Relaxed structures: Pa-3 MgTe2(100) on Fm-3m KBr(100)

2 cells of MgTe2(100) on 5 of KBr(100), with [01-1] along [01-3]; the film is strained by +3.9% and +3.9% in the plane and −2.3% along its normal. The learned potential PET-MAD placed the film on the substrate, for up to three pairs of terminations. DFT then relaxed up to 6 Å on each side of the interface, with the rest of the substrate held and the rest of the film rigid, and the same atoms of each slab alone.

The interface (30 Br, 30 K, 28 Mg and 56 Te atoms), relaxed in r2SCAN+rVV10:
144
Lattice="4.6282 9.2563 0 -9.2563 4.6282 0 0 0 56" pbc="T T F"
K -2.313 2.314 7.123
Br -4.628 4.626 7.106
Br 0 4.626 7.106
K -6.941 6.942 7.123
K -2.313 6.942 7.123
K 2.315 6.942 7.123
Br -4.628 9.254 7.106
Br 0 9.254 7.106
Br 4.628 9.254 7.106
K -2.313 11.57 7.123
Br -2.319 2.313 10.388
K -9.245 4.636 10.377
K -4.617 4.636 10.377
K 0.012 4.636 10.377
Br -6.947 6.941 10.388
Br -2.319 6.941 10.388
Br 2.31 6.941 10.388
K -4.617 9.264 10.377
K 0.012 9.264 10.377
Br -2.319 11.569 10.388
Br 0 0 13.658
K -2.314 2.314 13.658
Br -4.628 4.628 13.658
Br 0 4.628 13.658
K -6.942 6.942 13.658
K -2.314 6.942 13.658
K 2.314 6.942 13.658
Br -4.628 9.256 13.658
Br 0 9.256 13.658
K -2.314 11.57 13.658
K 0 0 16.93
Br -2.314 2.314 16.93
K -4.628 4.628 16.93
K 0 4.628 16.93
Br -6.942 6.942 16.93
Br -2.314 6.942 16.93
Br 2.314 6.942 16.93
K -4.628 9.256 16.93
K 0 9.256 16.93
Br -2.314 11.57 16.93
K -2.309 2.339 20.202
Br -9.245 4.627 20.224
Br -4.66 4.643 20.193
Br 0.019 4.645 20.225
K -2.305 6.938 20.171
K 2.344 6.933 20.213
K -6.964 6.951 20.237
Br -4.637 9.228 20.196
Br 0.039 9.238 20.208
K -2.306 11.534 20.189
Br -2.344 2.448 23.443
K -4.729 4.629 23.404
Br -2.319 6.925 23.408
K -4.616 9.188 23.437
K 0.124 9.246 23.443
Br -2.282 11.409 23.422
K -9.221 4.612 23.458
K -0.01 4.697 23.502
Br 2.437 6.908 23.548
Br -7.041 6.973 23.646
Te -6.87 4.441 26.63
Te -4.019 7.409 26.553
Te 0.115 6.684 26.665
Te 3 9.635 26.753
Mg 0.733 2.009 27.626
Mg -4.025 4.628 27.624
Mg 2.913 6.852 27.622
Mg -1.64 8.876 27.618
Te 0.77 10.745 28.005
Te -3.285 11.502 28.019
Te -1.03 4.557 28.054
Te -6.134 8.441 28.077
Te 0.025 1.048 30.166
Te -5.125 4.948 30.177
Te 1.809 7.244 30.186
Te -2.277 7.964 30.199
Mg 1.677 10.224 30.841
Mg -2.93 12.461 30.839
Mg -0.592 5.508 30.868
Mg -5.256 7.917 30.87
Te 1.085 3.127 31.668
Te -3.033 3.894 31.665
Te -1.229 10.069 31.668
Te -5.348 10.836 31.665
Te -7.016 4.285 33.571
Te -0.074 6.599 33.571
Te -4.192 7.362 33.575
Te 2.75 9.676 33.575
Mg 0.555 2.099 34.346
Mg -4.072 4.407 34.337
Mg 2.87 6.721 34.337
Mg -1.759 9.041 34.346
Te -1.124 4.535 35.105
Te -6.263 8.396 35.112
Te 0.679 10.71 35.112
Te -3.439 11.477 35.105
Te 0.036 1.061 37.019
Te -5.106 4.923 37.01
Te 1.836 7.237 37.01
Te -2.278 8.003 37.019
Mg -0.595 5.564 37.779
Mg -5.223 7.877 37.783
Mg 1.719 10.191 37.783
Mg -2.909 12.507 37.779
Te -3.033 3.894 38.549
Te -5.348 10.836 38.549
Te 1.085 3.127 38.552
Te -1.229 10.069 38.552
Te -7.016 4.285 40.455
Te -0.074 6.599 40.455
Te -4.192 7.362 40.458
Te 2.75 9.676 40.458
Mg 0.555 2.099 41.229
Mg -4.072 4.407 41.221
Mg 2.87 6.721 41.221
Mg -1.759 9.041 41.229
Te -1.124 4.535 41.989
Te -6.263 8.396 41.995
Te 0.679 10.71 41.995
Te -3.439 11.477 41.989
Te 0.036 1.061 43.902
Te -5.106 4.923 43.894
Te 1.836 7.237 43.894
Te -2.278 8.003 43.902
Mg -0.578 5.628 44.701
Mg -5.176 7.846 44.705
Mg 1.766 10.16 44.705
Mg -2.892 12.571 44.701
Te 1.117 3.162 45.357
Te -2.984 3.893 45.356
Te -1.197 10.104 45.357
Te -5.298 10.836 45.356
Te -7.125 4.26 47.511
Te -0.183 6.574 47.511
Te -4.292 7.331 47.515
Te 2.65 9.645 47.515
Mg 0.444 2.227 47.898
Mg -4.086 4.238 47.898
Mg 2.856 6.552 47.898
Mg -1.87 9.169 47.898
Te -1.27 4.403 48.907
Te -6.466 8.411 48.912
Te 0.477 10.725 48.912
Te -3.584 11.345 48.907

The strained slab of Pa-3 MgTe2(100) alone (28 Mg and 56 Te atoms), relaxed in r2SCAN+rVV10:
84
Lattice="4.6282 9.2563 0 -9.2563 4.6282 0 0 0 35.84" pbc="T T F"
Te -6.84 4.392 6.756
Te 0.103 6.706 6.756
Te -3.982 7.383 6.759
Te 2.96 9.697 6.759
Mg 0.715 1.937 7.781
Mg -4.035 4.622 7.781
Mg 2.907 6.937 7.781
Mg -1.599 8.879 7.782
Te -0.993 4.569 8.183
Te -6.142 8.435 8.184
Te 0.8 10.749 8.184
Te -3.307 11.511 8.183
Te 0.046 1.029 10.344
Te -5.119 4.951 10.339
Te 1.823 7.265 10.34
Te -2.268 7.971 10.344
Mg -0.589 5.516 10.995
Mg -5.247 7.921 10.996
Mg 1.696 10.235 10.996
Mg -2.903 12.458 10.995
Te 1.104 3.133 11.807
Te -3.015 3.901 11.804
Te -1.21 10.075 11.807
Te -5.329 10.843 11.804
Te -6.997 4.291 13.71
Te -0.055 6.605 13.71
Te -4.174 7.368 13.713
Te 2.768 9.682 13.713
Mg 0.574 2.105 14.484
Mg -4.054 4.413 14.476
Mg 2.888 6.727 14.476
Mg -1.74 9.047 14.484
Te -1.106 4.541 15.244
Te -3.42 11.483 15.244
Te -6.245 8.402 15.25
Te 0.698 10.716 15.25
Te -5.087 4.929 17.148
Te 1.855 7.244 17.148
Te 0.054 1.067 17.157
Te -2.26 8.01 17.157
Mg -0.576 5.571 17.917
Mg -5.205 7.883 17.921
Mg 1.737 10.198 17.921
Mg -2.89 12.513 17.917
Te 1.104 3.133 18.69
Te -3.015 3.901 18.687
Te -1.21 10.075 18.69
Te -5.329 10.843 18.687
Te -6.997 4.291 20.593
Te -0.055 6.605 20.593
Te -4.174 7.368 20.596
Te 2.768 9.682 20.596
Mg 0.574 2.105 21.367
Mg -4.054 4.413 21.359
Mg 2.888 6.727 21.359
Mg -1.74 9.047 21.367
Te -1.106 4.541 22.127
Te -6.245 8.402 22.134
Te 0.698 10.716 22.134
Te -3.42 11.483 22.127
Te 0.054 1.067 24.04
Te -5.087 4.929 24.032
Te 1.855 7.244 24.032
Te -2.26 8.01 24.04
Mg -0.56 5.635 24.839
Mg -5.157 7.853 24.843
Mg 1.785 10.167 24.843
Mg -2.874 12.577 24.839
Te 1.135 3.168 25.495
Te -2.966 3.9 25.494
Te -1.179 10.11 25.495
Te -5.279 10.842 25.494
Te -7.106 4.266 27.649
Te -0.164 6.58 27.649
Te -4.273 7.337 27.653
Te 2.669 9.651 27.653
Mg 0.463 2.233 28.036
Mg -4.067 4.244 28.036
Mg 2.875 6.558 28.036
Mg -1.852 9.175 28.036
Te -1.251 4.409 29.045
Te -3.565 11.351 29.045
Te -6.447 8.417 29.05
Te 0.495 10.731 29.05
